Relaxed structures: Fm-3m Pt(110) on Pm-3m MgPd(110)

4 cells of Pt(110) on 3 of MgPd(110), with [1-10] along [1-11]; the film is strained by −2.2% and −2.2% in the plane and +4.1% along its normal. The learned potential PET-MAD placed the film on the substrate, for up to three pairs of terminations. DFT then relaxed up to 6 Å on each side of the interface, with the rest of the substrate held and the rest of the film rigid, and the same atoms of each slab alone.

The interface (Mg18Pd18Pt36), relaxed in r2SCAN+rVV10:
72
Lattice="3.1422 4.4437 0 -6.2844 4.4437 0 0 0 38.4" pbc="T T F"
Mg -3.143 2.223 6.868
Mg 0 2.223 6.868
Mg -3.143 6.667 6.868
Pd -4.713 4.445 7.097
Pd -1.571 4.445 7.097
Pd 1.571 4.445 7.097
Pd -1.571 2.221 9.158
Mg -3.142 4.442 9.194
Mg 0 4.442 9.194
Pd -4.713 6.665 9.158
Pd -1.571 6.665 9.158
Mg -3.142 8.886 9.194
Mg -3.142 2.222 11.377
Mg 0 2.222 11.377
Pd -4.713 4.444 11.377
Pd -1.571 4.444 11.377
Pd 1.571 4.444 11.377
Mg -3.142 6.666 11.377
Pd -1.584 2.21 13.588
Pd 1.575 2.234 13.589
Mg -3.14 4.446 13.606
Mg -0.021 4.436 13.61
Mg -6.273 4.453 13.608
Pd -1.569 6.67 13.558
Mg -0.014 2.221 15.796
Pd 1.558 4.442 15.795
Pd -4.665 4.489 15.834
Mg -0.075 6.648 15.785
Mg -3.07 6.689 15.773
Pd -1.621 4.406 15.851
Pd -4.531 6.78 17.838
Pd -1.778 2.09 17.866
Mg 0.047 0.227 18.041
Pd -1.581 6.678 18.022
Mg -0.057 4.189 18.085
Mg -3.154 4.459 18.372
Pt -0.051 5.651 20.147
Pt -3.197 7.697 20.134
Pt -1.584 3.367 20.19
Pt -4.801 5.532 20.173
Pt -0.841 1.1 21.49
Pt -3.998 3.363 21.533
Pt 0.744 3.357 21.488
Pt -2.396 5.546 21.532
Pt -1.609 3.332 22.987
Pt -4.78 5.575 22.984
Pt -0.05 5.567 22.98
Pt -3.198 7.784 22.978
Pt -0.845 1.123 24.424
Pt -3.98 3.344 24.427
Pt 0.739 3.341 24.423
Pt -2.412 5.565 24.426
Pt -1.625 3.343 25.864
Pt -4.767 5.565 25.864
Pt -0.054 5.565 25.864
Pt -3.196 7.787 25.864
Pt -0.84 1.121 27.293
Pt -3.982 3.343 27.293
Pt 0.731 3.343 27.293
Pt -2.411 5.565 27.293
Pt -1.625 3.343 28.749
Pt -4.768 5.565 28.749
Pt -0.054 5.565 28.749
Pt -3.197 7.787 28.749
Pt -0.838 1.118 30.258
Pt -3.98 3.34 30.258
Pt 0.734 3.34 30.258
Pt -2.409 5.562 30.258
Pt -1.622 3.341 31.536
Pt -4.764 5.563 31.536
Pt -0.051 5.563 31.536
Pt -3.193 7.785 31.536

The strained slab of Fm-3m Pt(110) alone (Pt36), relaxed in r2SCAN+rVV10:
36
Lattice="3.1422 4.4437 0 -6.2844 4.4437 0 0 0 25.6" pbc="T T F"
Pt -1.63 3.351 7.185
Pt -4.771 5.572 7.185
Pt -0.058 5.573 7.185
Pt -3.2 7.794 7.185
Pt -0.844 1.129 8.461
Pt -3.986 3.35 8.462
Pt 0.727 3.35 8.46
Pt -2.415 5.572 8.461
Pt -1.63 3.35 9.953
Pt -4.773 5.572 9.953
Pt -0.059 5.572 9.953
Pt -3.202 7.794 9.953
Pt -0.845 1.129 11.378
Pt -3.987 3.351 11.378
Pt 0.726 3.351 11.378
Pt -2.416 5.572 11.378
Pt -1.631 3.351 12.804
Pt -4.773 5.573 12.804
Pt -0.06 5.573 12.804
Pt -3.202 7.795 12.804
Pt -0.846 1.129 14.234
Pt -3.988 3.351 14.234
Pt 0.725 3.351 14.234
Pt -2.417 5.573 14.234
Pt -1.632 3.351 15.69
Pt -4.774 5.573 15.69
Pt -0.06 5.573 15.69
Pt -3.203 7.795 15.69
Pt -0.844 1.126 17.198
Pt -3.986 3.348 17.198
Pt 0.727 3.348 17.198
Pt -2.415 5.57 17.198
Pt -1.628 3.349 18.477
Pt -4.77 5.571 18.477
Pt -0.057 5.571 18.477
Pt -3.199 7.793 18.477
